Relaxed structures from a DFT study of NH3 adsorbed on Rh(111) precovered with 9.9 O per nm²

They can include metastable forms and reference structures, such as a clean host or a free molecule. Learned potentials proposed many of the starting structures, and made any amorphous part.

A slab (H3NO10Rh64), relaxed in rev-vdW-DF2 with the first 32 atoms held:
78
Lattice="10.7803 0 0 -5.3901 9.336 0 0 0 22.5" pbc="T T F"
Rh 0 1.556 6
Rh 2.695 1.556 6
Rh 5.39 1.556 6
Rh 8.085 1.556 6
Rh -1.347 3.89 6
Rh 1.347 3.89 6
Rh 4.043 3.89 6
Rh 6.738 3.89 6
Rh -2.695 6.224 6
Rh 0 6.224 6
Rh 2.695 6.224 6
Rh 5.39 6.224 6
Rh -4.043 8.558 6
Rh -1.348 8.558 6
Rh 1.348 8.558 6
Rh 4.043 8.558 6
Rh 1.347 0.778 8.2
Rh 4.043 0.778 8.2
Rh 6.738 0.778 8.2
Rh 9.433 0.778 8.2
Rh 0 3.112 8.2
Rh 2.695 3.112 8.2
Rh 5.39 3.112 8.2
Rh 8.085 3.112 8.2
Rh -1.347 5.446 8.2
Rh 1.347 5.446 8.2
Rh 4.043 5.446 8.2
Rh 6.738 5.446 8.2
Rh -2.695 7.78 8.2
Rh 0 7.78 8.2
Rh 2.695 7.78 8.2
Rh 5.39 7.78 8.2
Rh 5.395 4.668 10.34
Rh 2.702 0 10.365
Rh -1.353 2.342 10.378
Rh 1.352 2.325 10.363
Rh 4.048 2.332 10.39
Rh 6.755 2.34 10.383
Rh -2.691 4.663 10.426
Rh 0.001 4.684 10.353
Rh 2.695 4.662 10.372
Rh -1.358 6.995 10.356
Rh 1.348 6.997 10.389
Rh 4.054 7.008 10.38
Rh 6.727 6.988 10.389
Rh -5.387 9.334 10.376
Rh -0.005 9.333 10.387
Rh 2.692 9.333 10.353
Rh 1.358 3.89 12.533
Rh -4.062 8.593 12.527
Rh 0.066 1.544 12.595
Rh 5.351 1.546 12.586
Rh 2.695 1.559 12.608
Rh 3.968 3.86 12.618
Rh 2.634 6.167 12.6
Rh -1.398 8.617 12.622
Rh 4.117 8.558 12.639
Rh 8.129 1.61 12.675
Rh -1.341 3.858 12.667
Rh 6.737 3.868 12.707
Rh 0.011 6.218 12.652
Rh 5.343 6.231 12.687
Rh 1.357 8.584 12.709
Rh -2.724 6.263 12.819
O 6.717 0.856 13.849
O 2.751 7.724 13.814
O -0.056 7.8 13.839
O 9.54 0.781 13.867
O 0.152 3.103 13.863
O 5.284 3.052 13.858
O -1.29 5.393 13.888
O 3.931 5.39 13.864
O 6.67 5.43 13.916
O -2.811 7.97 13.901
N 2.659 1.566 14.742
H 2.641 0.6 15.091
H 3.498 2.038 15.102
H 1.823 2.063 15.074

A slab (H3NO10Rh64), relaxed in rev-vdW-DF2 with the first 32 atoms held:
78
Lattice="10.7803 0 0 -5.3901 9.336 0 0 0 22.5" pbc="T T F"
Rh 0 1.556 6
Rh 2.695 1.556 6
Rh 5.39 1.556 6
Rh 8.085 1.556 6
Rh -1.347 3.89 6
Rh 1.347 3.89 6
Rh 4.043 3.89 6
Rh 6.738 3.89 6
Rh -2.695 6.224 6
Rh 0 6.224 6
Rh 2.695 6.224 6
Rh 5.39 6.224 6
Rh -4.043 8.558 6
Rh -1.348 8.558 6
Rh 1.348 8.558 6
Rh 4.043 8.558 6
Rh 1.347 0.778 8.2
Rh 4.043 0.778 8.2
Rh 6.738 0.778 8.2
Rh 9.433 0.778 8.2
Rh 0 3.112 8.2
Rh 2.695 3.112 8.2
Rh 5.39 3.112 8.2
Rh 8.085 3.112 8.2
Rh -1.347 5.446 8.2
Rh 1.347 5.446 8.2
Rh 4.043 5.446 8.2
Rh 6.738 5.446 8.2
Rh -2.695 7.78 8.2
Rh 0 7.78 8.2
Rh 2.695 7.78 8.2
Rh 5.39 7.78 8.2
Rh 8.093 -0.001 10.346
Rh -0.005 4.667 10.336
Rh 5.388 4.671 10.329
Rh 2.694 0.008 10.359
Rh 1.342 2.342 10.389
Rh 4.041 2.335 10.393
Rh 6.745 2.349 10.352
Rh 9.426 2.337 10.395
Rh -2.689 4.668 10.426
Rh 2.692 4.662 10.392
Rh -4.04 7 10.392
Rh -1.339 6.992 10.38
Rh 1.345 7.002 10.395
Rh 4.046 6.999 10.389
Rh -5.386 9.334 10.352
Rh 0.002 9.332 10.384
Rh -1.347 8.595 12.542
Rh -0.025 1.496 12.596
Rh 5.351 1.501 12.619
Rh 2.707 1.572 12.599
Rh 8.051 1.565 12.574
Rh 1.328 3.848 12.647
Rh 4 3.846 12.624
Rh 5.389 6.212 12.639
Rh -4.069 8.613 12.608
Rh 1.306 8.578 12.637
Rh 4.102 8.57 12.632
Rh -1.386 3.814 12.687
Rh 6.743 3.866 12.691
Rh -0.008 6.243 12.661
Rh 2.671 6.245 12.694
Rh -2.706 6.28 12.75
O 4.031 5.413 13.833
O 2.71 7.857 13.842
O 0.016 0.025 13.947
O 6.756 0.81 13.86
O 0.005 2.989 13.884
O 5.322 3.031 13.86
O -1.339 5.413 13.858
O 1.328 5.412 13.866
O 6.706 5.443 13.882
O -2.65 7.961 13.878
N 2.633 1.525 14.733
H 2.655 0.55 15.057
H 1.768 1.967 15.068
H 3.438 2.03 15.124

A slab (H3NO10Rh64), relaxed in rev-vdW-DF2 with the first 32 atoms held:
78
Lattice="10.7803 0 0 -5.3901 9.336 0 0 0 22.5" pbc="T T F"
Rh 0 1.556 6
Rh 2.695 1.556 6
Rh 5.39 1.556 6
Rh 8.085 1.556 6
Rh -1.347 3.89 6
Rh 1.347 3.89 6
Rh 4.043 3.89 6
Rh 6.738 3.89 6
Rh -2.695 6.224 6
Rh 0 6.224 6
Rh 2.695 6.224 6
Rh 5.39 6.224 6
Rh -4.043 8.558 6
Rh -1.348 8.558 6
Rh 1.348 8.558 6
Rh 4.043 8.558 6
Rh 1.347 0.778 8.2
Rh 4.043 0.778 8.2
Rh 6.738 0.778 8.2
Rh 9.433 0.778 8.2
Rh 0 3.112 8.2
Rh 2.695 3.112 8.2
Rh 5.39 3.112 8.2
Rh 8.085 3.112 8.2
Rh -1.347 5.446 8.2
Rh 1.347 5.446 8.2
Rh 4.043 5.446 8.2
Rh 6.738 5.446 8.2
Rh -2.695 7.78 8.2
Rh 0 7.78 8.2
Rh 2.695 7.78 8.2
Rh 5.39 7.78 8.2
Rh 0.004 4.677 10.343
Rh 0.012 0.006 10.377
Rh 1.349 2.325 10.357
Rh 4.046 2.342 10.381
Rh 6.752 2.338 10.383
Rh -1.352 2.351 10.353
Rh -2.692 4.667 10.428
Rh 2.708 4.666 10.382
Rh 5.397 4.679 10.362
Rh -1.351 7 10.377
Rh 1.35 6.997 10.36
Rh 4.052 7.006 10.4
Rh 6.737 6.989 10.391
Rh -2.703 9.331 10.376
Rh -0.004 9.335 10.352
Rh 2.684 9.318 10.387
Rh 1.378 3.86 12.527
Rh 5.421 1.535 12.559
Rh 2.68 1.562 12.599
Rh 8.098 1.581 12.551
Rh 4.005 3.845 12.625
Rh 0.047 6.221 12.627
Rh 2.641 6.222 12.595
Rh -4.041 8.605 12.625
Rh -1.333 8.633 12.585
Rh 3.995 8.611 12.607
Rh 0.027 1.553 12.659
Rh 6.762 3.824 12.681
Rh -1.322 3.88 12.692
Rh 1.333 8.546 12.661
Rh 5.346 6.203 12.824
Rh -2.655 6.268 12.814
O 5.381 0.071 13.89
O 9.332 0.841 13.866
O 5.347 3.008 13.876
O 0.153 3.121 13.881
O -1.232 5.436 13.9
O 3.87 5.373 13.886
O 6.768 5.357 13.911
O 1.389 6.997 13.908
O 5.35 7.896 13.858
O -2.649 7.95 13.899
N 2.745 1.563 14.729
H 3.609 2.021 15.05
H 2.736 0.594 15.075
H 1.935 2.064 15.112

A slab (H3NO10Rh64), relaxed in rev-vdW-DF2 with the first 32 atoms held:
78
Lattice="10.7803 0 0 -5.3901 9.336 0 0 0 22.5" pbc="T T F"
Rh 0 1.556 6
Rh 2.695 1.556 6
Rh 5.39 1.556 6
Rh 8.085 1.556 6
Rh -1.347 3.89 6
Rh 1.347 3.89 6
Rh 4.043 3.89 6
Rh 6.738 3.89 6
Rh -2.695 6.224 6
Rh 0 6.224 6
Rh 2.695 6.224 6
Rh 5.39 6.224 6
Rh -4.043 8.558 6
Rh -1.348 8.558 6
Rh 1.348 8.558 6
Rh 4.043 8.558 6
Rh 1.347 0.778 8.2
Rh 4.043 0.778 8.2
Rh 6.738 0.778 8.2
Rh 9.433 0.778 8.2
Rh 0 3.112 8.2
Rh 2.695 3.112 8.2
Rh 5.39 3.112 8.2
Rh 8.085 3.112 8.2
Rh -1.347 5.446 8.2
Rh 1.347 5.446 8.2
Rh 4.043 5.446 8.2
Rh 6.738 5.446 8.2
Rh -2.695 7.78 8.2
Rh 0 7.78 8.2
Rh 2.695 7.78 8.2
Rh 5.39 7.78 8.2
Rh 0.001 -0.001 10.343
Rh 6.744 2.338 10.32
Rh 5.393 4.675 10.322
Rh 2.701 -0.001 10.386
Rh -1.347 2.336 10.381
Rh 1.35 2.342 10.389
Rh 4.044 2.337 10.405
Rh -2.687 4.671 10.414
Rh 0 4.678 10.365
Rh 2.691 4.664 10.404
Rh -1.341 6.998 10.363
Rh 1.343 6.999 10.412
Rh 4.029 7.006 10.364
Rh 6.738 6.997 10.384
Rh -0.008 9.333 10.411
Rh 2.689 9.324 10.362
Rh 8.069 1.579 12.544
Rh 5.397 6.203 12.536
Rh -0.017 1.503 12.575
Rh 2.713 1.571 12.607
Rh 5.369 1.563 12.64
Rh 1.325 3.831 12.64
Rh 4.033 3.872 12.639
Rh 6.735 3.894 12.584
Rh -4.107 8.575 12.57
Rh -1.417 8.579 12.635
Rh 4.091 8.588 12.603
Rh -1.42 3.807 12.662
Rh -2.812 6.204 12.664
Rh -0.056 6.2 12.846
Rh 2.709 6.226 12.753
Rh 1.352 8.581 12.756
O 0.021 0.021 13.922
O 6.801 0.896 13.862
O -0.025 2.99 13.874
O 5.425 3.136 13.866
O -1.534 5.344 13.89
O 1.382 5.324 13.912
O 4.172 5.449 13.857
O -2.821 7.827 13.867
O 2.8 7.845 13.881
O -0.097 7.883 13.909
N 2.612 1.513 14.742
H 2.59 0.536 15.061
H 1.756 1.984 15.064
H 3.426 1.981 15.156

A slab (O10Rh64), relaxed in rev-vdW-DF2 with the first 32 atoms held:
74
Lattice="10.7803 0 0 -5.3901 9.336 0 0 0 22.5" pbc="T T F"
Rh 0 1.556 6
Rh 2.695 1.556 6
Rh 5.39 1.556 6
Rh 8.085 1.556 6
Rh -1.347 3.89 6
Rh 1.347 3.89 6
Rh 4.043 3.89 6
Rh 6.738 3.89 6
Rh -2.695 6.224 6
Rh 0 6.224 6
Rh 2.695 6.224 6
Rh 5.39 6.224 6
Rh -4.043 8.558 6
Rh -1.348 8.558 6
Rh 1.348 8.558 6
Rh 4.043 8.558 6
Rh 1.347 0.778 8.2
Rh 4.043 0.778 8.2
Rh 6.738 0.778 8.2
Rh 9.433 0.778 8.2
Rh 0 3.112 8.2
Rh 2.695 3.112 8.2
Rh 5.39 3.112 8.2
Rh 8.085 3.112 8.2
Rh -1.347 5.446 8.2
Rh 1.347 5.446 8.2
Rh 4.043 5.446 8.2
Rh 6.738 5.446 8.2
Rh -2.695 7.78 8.2
Rh 0 7.78 8.2
Rh 2.695 7.78 8.2
Rh 5.39 7.78 8.2
Rh 2.694 0.003 10.348
Rh 8.094 0 10.347
Rh -0.005 4.669 10.339
Rh 5.39 4.672 10.332
Rh 1.338 2.342 10.38
Rh 4.046 2.338 10.378
Rh 6.748 2.348 10.354
Rh 9.426 2.337 10.395
Rh -2.688 4.669 10.418
Rh 2.693 4.665 10.393
Rh -4.039 7 10.394
Rh -1.338 6.992 10.381
Rh 1.345 7 10.395
Rh 4.047 6.999 10.387
Rh -5.387 9.333 10.353
Rh 0.006 9.331 10.384
Rh 2.71 1.569 12.51
Rh -0.016 1.497 12.618
Rh 5.342 1.497 12.636
Rh 8.053 1.567 12.578
Rh 3.992 3.837 12.643
Rh 5.389 6.211 12.642
Rh -4.065 8.626 12.634
Rh -1.355 8.606 12.556
Rh 1.302 8.579 12.638
Rh 4.103 8.571 12.627
Rh -1.385 3.815 12.68
Rh 1.331 3.83 12.666
Rh 6.743 3.87 12.682
Rh -0.009 6.24 12.661
Rh 2.671 6.24 12.695
Rh -2.707 6.285 12.744
O 4.032 5.413 13.833
O 2.709 7.856 13.836
O -0.005 0.017 13.948
O 6.759 0.81 13.857
O -0.013 2.998 13.883
O 5.333 3.036 13.851
O -1.341 5.415 13.854
O 1.325 5.41 13.862
O 6.708 5.443 13.878
O -2.65 7.954 13.874
